Relaxed structures: Ni(111) on La2O3(0001) (A-type sesquioxide structure)

The metal film is strained to fit the substrate, and the learned potential PET-MAD placed it. DFT then relaxed the substrate's upper half and the film's two nearest planes, with the rest of the film rigid.

The substrate's slab alone (12 La and 18 O atoms), relaxed in r2SCAN+rVV10:
30
Lattice="-5.893 -3.4023 0 0 -6.8046 0 0 0 29.1832" pbc="T T F"
O -5.888 -7.935 5.5
O -1.959 -7.935 5.5
O -3.923 -4.532 5.5
La -3.911 -9.06 6.103
La -5.875 -5.658 6.103
La -1.947 -5.658 6.103
O -3.948 -6.819 7.605
O -1.983 -3.417 7.605
O -0.019 -0.015 7.605
La -5.889 -7.936 9.084
La -3.925 -4.534 9.084
La -1.96 -1.131 9.084
O -1.964 -5.67 9.743
O -3.929 -2.268 9.743
O 0 -2.268 9.743
O -3.929 -4.536 11.527
O 0 -4.536 11.527
O -1.964 -1.134 11.527
La -5.892 -5.673 12.184
La -1.963 -5.673 12.184
La -3.928 -2.27 12.184
O -3.934 -6.797 13.665
O -0.005 -6.797 13.665
O -1.969 -3.395 13.665
La -3.93 -4.549 15.169
La -0.002 -4.549 15.169
La -1.966 -1.146 15.169
O -1.968 -5.677 15.774
O -3.932 -2.274 15.774
O -0.003 -2.274 15.774

The strained film alone (28 Ni atoms), relaxed in r2SCAN+rVV10:
28
Lattice="-5.893 -3.4023 0 0 -6.8046 0 0 0 29.1832" pbc="T T F"
Ni -5.868 -9.563 18.157
Ni -4.184 -7.619 18.157
Ni -2.501 -5.674 18.157
Ni -5.026 -5.188 18.157
Ni -0.817 -3.73 18.157
Ni -3.342 -3.244 18.157
Ni -1.659 -1.3 18.157
Ni -5.589 -8.106 20.079
Ni -1.379 -6.647 20.079
Ni -3.905 -6.161 20.079
Ni -2.221 -4.217 20.079
Ni -4.747 -3.731 20.079
Ni -0.538 -2.273 20.079
Ni -3.063 -1.787 20.079
Ni -4.468 -9.079 22.013
Ni -2.785 -7.135 22.013
Ni -5.31 -6.649 22.013
Ni -1.101 -5.191 22.013
Ni -3.627 -4.705 22.013
Ni -1.943 -2.76 22.013
Ni -0.259 -0.816 22.013
Ni -5.871 -9.565 24.014
Ni -4.188 -7.621 24.014
Ni -2.504 -5.677 24.014
Ni -5.03 -5.191 24.014
Ni -0.82 -3.732 24.014
Ni -3.346 -3.246 24.014
Ni -1.662 -1.302 24.014
